Relaxed structures: amorphous Sb30As15Te31S24

A learned potential made each cell by melting and quenching, and DFT then relaxed it at 0 K.

A cell of the glass, with its volume free (As15S23Sb29Te30), relaxed in r2SCAN+rVV10:
97
Lattice="14.4638 0 0 0 14.4638 0 0 0 14.4638" pbc="T T T"
S 0.537 6.916 0.051
S 6.588 7.226 0.302
Sb 11.274 2.17 0.545
S 10.31 13.579 0.727
Sb 0.573 10.281 0.812
Sb 2.687 13.946 0.794
Sb 4.648 10.392 0.898
As 0.129 4.862 0.972
Sb 8.89 7.225 1.146
Sb 2.804 7.258 1.209
Sb 6.502 14.192 1.201
S 13.647 1.221 1.314
Sb 5.214 3.896 1.763
Sb 8.937 11.059 1.833
Te 2.708 2.629 1.992
Te 12.862 8.601 1.986
S 0.11 12.36 2
Te 8.73 4.713 2.488
S 2.188 9.306 2.482
S 4.868 12.978 2.661
S 7.114 9.715 2.99
Te 6.536 2.052 3.479
Sb 12.931 0.343 3.655
Te 11.562 10.316 3.734
Te 4.692 5.946 3.802
Te 8.577 13.14 3.779
Te 11.104 2.448 3.899
Te 1.589 5.407 3.963
As 7.407 6.155 4.305
S 0.434 1.448 4.494
Te 11.414 6.274 4.652
Sb 6.095 12.152 4.688
As 4.485 1.188 4.925
Sb 13.966 7.562 4.93
Sb 8.239 8.648 4.944
As 0.655 10.921 5.398
Te 2.225 13.067 5.687
As 11.638 8.65 5.822
S 5.76 14.231 6.099
S 6.158 8.363 6.151
As 2.591 9.555 6.168
As 4.849 3.187 6.484
Sb 2.684 6.013 6.519
As 12.446 13.888 6.524
Sb 10.709 1.545 6.602
Sb 0.073 1.08 6.975
Sb 7.062 5.928 7.084
S 2.708 3.539 7.161
As 3.7 11.507 7.216
As 12.735 3.164 7.325
S 8.814 3.955 7.317
Te 0.06 6.516 7.601
Te 13.738 10.892 7.647
Te 9.649 11.194 7.608
As 7.152 11.947 7.827
Sb 10.583 5.528 7.927
S 8.844 7.346 7.972
Te 5.936 2.173 8.643
Sb 1.355 9.044 8.588
As 11.947 13.631 9.001
As 4.077 0.301 9.135
Te 6.025 9.957 9.17
S 10.669 1.007 9.592
Te 3.797 7.225 9.589
Te 11.714 8.518 9.645
Te 2.486 11.87 9.596
Te 7.781 13.458 9.862
Sb 12.675 2.536 9.959
Te 14.187 14.401 10.03
Sb 3.329 3.827 10.199
Sb 9.58 10.288 10.287
S 2.718 1.409 10.573
Te 10.711 4.865 10.784
Sb 8.354 3.348 11.016
Te 0.628 4.63 10.961
As 4.698 11.325 10.989
As 5.477 13.727 10.982
S 6.769 5.243 11.161
Te 11.604 11.943 11.498
Te 0.557 9.316 11.67
Sb 2.256 6.944 11.933
Sb 12.643 7.95 12.271
Sb 7.385 7.313 12.414
S 11.962 1.062 12.839
Sb 9.838 14.204 12.919
Te 3.979 4.383 13.025
S 9.579 6.594 13.312
S 1.201 14.202 13.259
Te 8.44 2.511 13.736
Te 11.585 10.212 13.718
Sb 1.549 3.163 13.782
S 3.815 8.549 13.76
Te 7.038 11.539 14.067
S 3.028 11.711 14.111
S 4.722 0.469 14.17
Te 12.186 4.81 14.362
Sb 13.554 13.593 14.373

A cell of the glass, with its volume free (As15S25Sb31Te32), relaxed in r2SCAN+rVV10:
103
Lattice="14.7575 0 0 0 14.7575 0 0 0 14.7575" pbc="T T T"
S 1.046 9.11 0.078
Te 9.494 8.678 0.199
Te 5.165 10.689 0.22
Te 8.247 2.766 0.459
Sb 14.547 6.92 0.533
Sb 9.427 5.507 0.689
Te 10.837 1.742 0.978
Te 13.793 3.663 0.967
As 0.511 11.024 1.039
Sb 5.514 0.359 1.224
Sb 1.03 1.465 1.177
Te 4.43 2.926 1.287
Te 12.621 11.06 1.269
S 13.95 14.478 1.503
Sb 6.973 9.062 1.733
Sb 9.408 14.123 1.807
Te 2.1 5.469 1.958
Te 3.003 13.854 1.974
S 7.89 6.093 2.612
Te 8.859 10.929 2.771
Te 3.408 7.658 3.176
Te 13.101 8.928 3.372
S 1.246 1.929 3.603
Sb 0.811 10.319 3.648
Sb 8.109 3.26 3.746
Sb 0.043 4.132 3.676
Te 11.329 4.948 3.705
Sb 13.499 0.023 3.874
Te 11.075 13.28 3.913
Te 6.631 0.642 3.978
Sb 9.613 7.227 4.027
As 5.547 12.216 4.038
Sb 4.486 2.547 4.408
S 6.068 4.374 4.754
As 4.766 9.936 4.781
As 7.773 11.78 5.009
Te 0.392 12.746 5.055
Te 13.731 7.053 5.673
As 7.015 9.534 5.745
As 3.146 7.18 5.763
Te 9.612 2.015 5.92
Te 2.321 4.648 5.983
As 11.129 4.118 6.24
S 8.708 6.385 6.156
Te 13.389 2.774 6.325
Te 4.577 13.193 6.316
S 10.54 9.612 6.389
As 1.103 8.413 6.508
As 3.338 10.839 6.603
S 4.978 1.749 6.991
Sb 12.859 10.3 7.074
Te 12.15 13.04 7.43
As 2.83 2.026 7.568
Sb 6.933 3.638 7.741
Sb -0.001 4.926 7.825
Sb 10.203 7.584 7.768
As 6.739 10.5 8.008
S 5.14 5.192 8.418
As 4.458 9.544 8.403
Te 2.078 14.311 8.415
S 8.523 14.387 8.448
Sb 9.682 12.246 8.555
Te 1.676 7.399 8.86
S 1.056 11.186 9.314
S 8.623 4.937 9.437
Te 8.177 8.726 9.395
S 12.631 9.445 9.415
S 0.539 3.007 9.451
S 6.654 2.173 9.749
Te 11.197 1.811 9.796
As 2.766 2.973 9.895
S 12.722 5.567 9.961
Sb 6.604 14.201 9.998
Sb 3.432 11.391 10.14
Sb 6.234 6.085 10.406
As 3.175 0.57 10.576
Sb 0.122 9.268 10.593
Sb 8.684 3.02 11.055
Sb 13.432 13.28 11.122
S 3.771 6.641 11.212
Te 10.625 12.497 11.241
Te 6.924 11.479 11.254
Sb 12.814 3.528 11.379
Sb 11.061 6.735 11.489
S 7.666 0.232 12.092
S 2.776 9.972 12.07
Te 1.35 0.187 12.437
S 14.138 11.299 12.521
Te 6.291 4.2 12.639
S 10.814 4.546 12.607
Te 0.555 6.201 12.701
Sb 4.842 8.747 12.725
Sb 10.544 0.195 12.881
S 13.013 14.751 13.043
S 4.73 14.257 13.234
Sb 3.266 5.397 13.285
Sb 11.962 10.27 13.355
Te 7.772 6.619 13.49
Sb 6.917 12.978 13.623
As 12.181 7.664 13.718
Sb 2.814 12.924 13.98
S 9.979 12.991 14.438
S 4.017 7.36 14.58

A cell of the glass, with its volume free (As15S23Sb29Te30), relaxed in r2SCAN+rVV10:
97
Lattice="14.4046 0 0 0 14.4046 0 0 0 14.4046" pbc="T T T"
Sb 0.582 10.45 0.113
Sb 11.686 1.254 0.234
Sb 3.381 13.366 0.21
S 14.197 1.933 0.428
Sb 11.709 5.307 0.441
Te 5.396 7.209 0.413
S 7.099 9.79 0.641
S 1.711 7.653 0.691
S 5.709 13.477 0.922
S 9.252 14.307 0.897
As 0.066 14.275 1.254
Sb 1.195 5.371 1.47
Te 9.295 6.477 1.545
Sb 5.582 1.756 1.696
S 13.113 10.645 1.728
S 11.22 3.128 1.838
As 10.77 8.683 1.792
Te 2.514 11.247 2.05
S 12.354 14.109 1.996
Te 2.923 1.3 2.18
Sb 8.954 10.672 2.173
Sb 3.445 7.988 2.414
Sb 8.855 2.269 2.831
Te 13.333 6.408 3.055
Te 5.69 4.437 3.235
S 2.798 5.744 3.334
Sb 6.795 12.977 3.549
S 6.545 1.056 3.911
Sb 13.962 11.044 3.991
Sb 13.942 3.258 4.219
As 8.132 4.526 4.153
Te 6.972 9.087 4.151
Te 0.244 8.298 4.646
Te 11.238 11.315 4.832
Te 10.409 1.137 4.853
S 10.588 7.236 4.884
Te 4.432 12.308 4.9
Te 0.276 0.643 5.137
Sb 3.637 3.073 5.407
As 11.526 3.434 5.51
S 8.057 12.754 5.722
Sb 8.393 7.222 5.991
Te 0.977 4.742 6.194
As 7.56 3.33 6.291
Sb 6.518 10.961 6.343
Sb 4.189 7.525 6.434
Sb 11.461 8.959 6.44
As 5.405 4.423 6.892
S 3.077 9.739 6.925
Te 3.315 1.136 7.443
S 9.22 8.988 7.507
As 13.737 0.754 7.552
As 11.656 2.188 7.637
Te 13.219 5.782 7.728
S 0.16 11.202 7.736
S 6.088 7.974 7.913
Sb 0.996 8.824 7.943
Te 8.946 4.766 7.981
Te 7.384 0.996 8.309
S 2.946 6.688 8.401
As 0.56 2.594 8.732
S 8.689 12.241 8.892
Sb 5.096 2.708 9.008
S 5.036 12.252 9.057
As 12.789 3.735 9.25
Te 11.844 13.456 9.326
Sb 4.41 8.356 9.749
Te 11.527 9.696 10.04
Sb 13.778 11.465 10.033
Sb 9.156 2.45 10.104
Sb 6.92 13.28 10.286
S 2.798 4.122 10.63
As 10.111 11.933 10.628
Sb 3.185 12.653 10.648
Te 0.186 1.076 10.874
Te 1.209 8.828 10.907
S 5.231 6.503 11.132
Te 7.62 9.586 11.093
Te 10.023 6.171 11.243
Sb 13.166 7.111 11.247
Te 6.979 3.603 11.61
S 9.45 0.426 11.753
Te 4.251 0.6 11.781
As 3.212 5.938 11.989
Sb 1.986 2.598 12.416
As 10.58 4.058 12.695
Te 14.263 4.928 12.829
Te 4.027 10.917 12.767
Sb 6.965 11.464 13.15
Sb 8.459 7.733 13.17
Te 0.027 12.972 13.291
Sb 7.835 1.058 13.469
S 12.535 7.857 13.587
As 8.417 3.692 13.82
As 10.705 9.229 13.758
Te 4.207 4.77 14.193
Te 10.036 12.14 14.179

A cell of the glass, with its volume free (As15S25Sb31Te32), relaxed in r2SCAN+rVV10:
103
Lattice="14.7007 0 0 0 14.7007 0 0 0 14.7007" pbc="T T T"
Te 0.263 1.331 0.038
Sb 11.145 4.448 0.41
S 6.951 13.989 0.499
Sb 12.59 12.807 0.564
Sb 2.273 3.531 0.852
Sb 7.962 6.93 0.897
As 8.394 12.456 0.991
Sb 8.17 1.564 1.134
S 10.048 8.361 1.08
Sb 0.661 9.582 1.064
S 1.3 5.987 1.313
As 6.656 10.632 1.332
Sb 12.053 7.055 1.361
Te 4.207 1.121 1.602
Te 0.866 12.295 1.67
As 10.577 0.395 1.769
Te 3.857 9.068 1.856
S 13.06 3.501 1.959
Te 9.099 4.251 2.32
As 11.304 11.415 2.516
Sb 3.224 6.439 2.826
S 7.727 9.533 2.964
Sb 4.161 12.614 3.018
As 9.64 13.196 3.026
Sb 1.723 0.511 3.059
S 14.266 9.032 3.298
As 6.095 1.427 3.43
S 11.595 6.313 3.699
Sb 11.195 2.16 3.754
Te 1.814 3.248 3.843
Sb 13.988 5.033 3.75
S 6.495 12.717 3.958
As 3.75 10.222 4.204
Te 5.887 3.833 4.316
Te 13.376 0.425 4.498
Sb 11.368 8.757 4.731
Sb 0.256 10.949 4.674
S 1.936 7.032 4.798
S 3.025 13.885 4.806
Sb 8.104 6.725 4.856
Sb 6.343 10.141 4.997
Te 12.22 11.756 4.997
S 5.839 7.583 5.237
Te 8.995 1.41 5.635
Te 12.814 4.037 6.196
As 14.513 2.048 6.266
S 9.392 8.313 6.263
Sb 6.485 13.838 6.269
Sb 3.644 6.082 6.383
S 12.935 8.04 6.578
S 8.208 5.102 6.791
S 8.418 12.374 6.854
Sb 10.294 13.972 6.918
As 14.59 9.448 7.02
Sb 6.466 3.167 7.104
Te 4.503 11.969 7.3
S 3.623 8.167 7.701
Te 0.681 13.542 7.691
Te 3.558 1.64 7.772
Te 1.521 4.984 7.985
As 13.581 0.715 8.132
S 5.308 4.854 8.606
Te 13.538 11.44 8.578
Sb 9.533 5.921 8.844
Te 6.188 10.368 8.891
Sb 11.042 1.992 9.264
Sb 1.832 7.779 9.322
S 9.877 14.546 9.297
As 3.488 3.741 9.388
Te 6.569 0.024 9.482
S 2.464 10.455 9.847
Te 8.671 3.439 9.946
Sb 12.673 7.366 9.935
Te 11.283 9.685 10.042
Sb 3.81 14.237 9.956
As 14.577 1.829 10.203
S 13.866 4.029 10.153
Te 7.662 7.488 10.32
Sb 7.359 12.304 10.69
S 3.539 6.977 10.992
S 11.112 5.995 11.311
Sb 4.241 9.881 11.494
As 12.508 1.494 11.552
Sb 0.544 10.735 11.641
As 0.678 13.481 11.553
Te 12.761 13.59 11.805
Te 3.201 1.379 12.065
Te 5.84 4.35 12.102
Te 5.075 12.51 12.349
Te 14.26 7.337 12.433
Sb 9.662 7.811 12.37
Sb 14.04 4.49 12.617
S 1.811 4.384 12.79
Te 6.462 1.824 12.899
Te 9.256 1.914 13.154
Sb 2.485 6.777 13.28
S 2.356 10.13 13.256
As 1.931 14.298 13.605
S 8.886 5.752 13.656
Te 10.09 12.005 13.823
Te 6.953 9.147 13.856
Te 13.104 10.285 14.038
Te 4.906 5.383 14.505

A cell of the glass, with its volume free (As15S23Sb29Te30), relaxed in r2SCAN+rVV10:
97
Lattice="14.2991 0 0 0 14.2991 0 0 0 14.2991" pbc="T T T"
Sb 4.673 12.572 0.003
Sb 6.967 8.65 0.336
S 8.699 3.168 0.354
Sb 8.553 0.732 0.501
S 12.911 11.164 0.551
Sb 0.809 10.014 0.919
Te 2.474 6.548 1.014
Te 7.413 11.524 0.951
S 13.48 8.043 1.179
Te 11.411 0.375 1.253
S 10.091 8.931 1.257
As 13.481 4.358 2.087
Sb 10.738 6.353 2.134
Te 0.74 0.527 2.22
As 1.324 3.053 2.193
S 8.287 6.28 2.294
Sb 4.912 1.098 2.499
S 4.145 12.827 2.454
S 5.306 3.884 2.663
Sb 8.052 3.79 2.796
S 10.546 12.194 2.967
S 10.626 3.765 3.141
Te 4.993 8.996 3.245
Te 7.612 0.578 3.297
Sb 11.107 9.818 3.521
Sb 6.151 11.549 3.524
Te 0.833 10.828 3.673
Te 3.83 5.432 3.8
S 13.973 5.601 3.92
S 8.668 9.766 4.024
Sb 12.247 13.157 4.484
Sb 1.224 3.829 4.856
Sb 7.841 7.619 4.904
Sb 1.116 0.106 5.109
Te 3.569 1.562 5.154
S 13.862 1.969 5.513
Te 0.808 8.51 5.492
Te 10.293 0.574 5.63
Sb 10.816 4.319 5.562
Te 10.596 7.153 5.649
Te 8.066 3.849 5.924
S 3.92 11.612 5.929
Sb 4.27 9.08 6.278
Te 11.792 11.138 6.365
Te 4.58 5.721 6.464
Sb 8.797 12.58 6.564
S 6.732 13.938 6.744
Te 7.048 9.309 7.229
Te 0.108 5.921 7.425
Sb 0.112 10.053 7.811
Sb 5.268 12.225 7.895
Sb 7.454 5.628 8.192
As 3.922 0.263 8.325
S 2.658 3.148 8.256
Sb 11.977 0.37 8.401
S 12.299 8.784 8.38
Te 1.344 14.094 8.43
S 10.637 2.416 8.455
As 0.634 2.327 8.789
Sb 2.504 5.543 8.935
As 9.86 13.127 9.04
Te 6.399 3.178 9.145
Te 3.782 9.562 9.216
As 13.172 7.089 9.545
Te 9.872 5.733 9.662
As 1.064 8.312 9.801
As 8.092 0.34 9.885
S 6.056 6.592 10.55
Te 12.935 11.404 10.628
Sb 6.324 9.071 10.662
S 12.519 0.777 10.838
Sb 11.171 3.001 10.796
Te 4.335 0.272 10.934
Sb 9.816 11.076 10.894
S 1.01 5.01 10.999
Te 7.161 12.533 11.206
As 1.076 2.797 11.254
As 3.583 2.8 11.311
Te 2.276 11.698 11.384
As 7.027 3.149 11.688
As 0.453 9.76 11.705
As 9.033 1.658 11.807
Sb 7.935 5.762 12.094
S 8.315 8.78 12.557
S 10.239 12.408 12.913
Sb 4.063 6.282 12.968
Sb 12.652 13.018 13.049
Te 4.536 9.196 13.089
Te 11.052 5.942 13.551
As 5.62 0.81 13.847
As 0.331 2.821 13.793
Sb 11.839 8.875 13.816
Te 1.727 13.035 13.827
Te 3.62 2.477 13.933
Te 12.042 2.738 14.093
Sb 0.011 5.623 14.093
S 6.146 5.853 14.104

A cell of the glass, with its volume free (As15S25Sb31Te32), relaxed in r2SCAN+rVV10:
103
Lattice="14.6553 0 0 0 14.6553 0 0 0 14.6553" pbc="T T T"
Sb 7.455 6.759 0.089
As 14.236 10.191 0.218
Sb 8.596 2.713 0.337
Te 4.894 7.859 0.3
S 10.365 1.027 0.717
Sb 1.238 2.063 0.705
S 14.016 3.687 0.672
Te 12.437 11.979 0.831
Te 6.863 11.655 1.107
S 1.61 6.729 1.447
Sb 10.361 9.965 1.638
Te 3.946 0.088 1.843
Te 10.514 4.412 1.857
Sb 3.964 5.699 1.892
As 12.423 8.287 1.964
S 8.297 7.827 2.167
S 6.548 4.641 2.424
Te 14.314 14.354 2.448
Sb 0.057 5.136 2.638
Sb 2.112 12.738 2.572
Sb 6.907 2.117 3.175
Te 5.192 10.895 3.166
Te 2.136 3.31 3.284
Sb 8.578 5.696 3.531
Sb 2.35 8.491 3.722
Te 8.097 13.848 3.928
Te 11.465 1.119 3.981
S 4.383 7.032 4.048
S 10.139 10.616 3.991
Te 11.605 6.942 4.052
Te 14.317 10.416 4.06
S 8.552 2.925 4.792
As 12.304 13.286 4.923
S 1.016 6.863 5.05
S 2.351 13.333 5.012
Sb 0.5 0.954 5.065
Sb 5.559 13.04 5.06
Te 4.901 1.973 5.238
Te 12.999 2.874 5.391
Sb 11.769 9.408 5.458
S 3.206 9.912 5.683
Sb 6.978 8.781 5.836
Sb 2.824 5.451 6.027
As 9.393 0.094 6.083
Sb 1.271 11.372 6.184
S 13.786 13.987 6.451
As 10.563 12.648 6.653
Sb 6.975 2.892 6.863
Te 6.496 5.915 6.879
Te 7.071 11.532 6.985
S 13.158 6.929 7.247
As 1.938 2.075 7.337
S 0.996 4.112 7.266
Te 9.409 8.588 7.302
S 10.083 4.625 7.394
As 7.628 0.375 7.854
As 5.422 9.586 7.927
S 4.077 13.552 8.009
Te 2.877 7.385 8.167
Sb 12.322 4.874 8.394
Sb 11.103 1.22 8.592
Sb 8.61 6.188 8.71
As 11.666 13.267 8.825
S 0.598 1.309 8.931
Te 4.647 2.692 9.021
S 12.49 10.058 8.955
Sb 1.732 13.274 9.272
Sb 13.747 7.985 9.39
S 6.818 8.894 9.554
As 8.836 0.87 9.927
Sb 5.283 14.417 9.877
Te 2.663 10.611 9.959
Te 9.564 12.353 10.166
S 12.41 2.451 10.262
As 8.222 3.27 10.313
Sb 3.089 5.648 10.375
Sb 10.495 9.646 10.407
Te 11.648 6.497 10.694
Te 13.991 12.818 11.039
Sb 1.478 2.523 11.282
As 5.955 3.14 11.287
S 14.535 4.477 11.345
Te 5.814 5.778 11.276
As 0.47 10.483 11.362
Te 2.992 14.327 11.638
Sb 5.618 9.352 11.728
Te 6.497 12.04 11.676
S 2.175 7.321 11.926
S 11.233 14.627 12.146
Te 9.471 4.01 12.481
S 11.553 10.399 12.566
Sb 12.26 2.135 12.721
S 0.022 1.13 12.792
Te 8.158 8.851 12.948
As 13.084 8.847 13.054
Te 7.234 0.54 13.309
Sb 0.817 5.707 13.288
As 0.922 11.779 13.437
Te 3.014 3.852 13.744
Sb 9.676 13.83 13.867
Sb 4.973 13.042 14.093
Te 3.195 10.742 14.331
Te 11.792 6.915 14.486
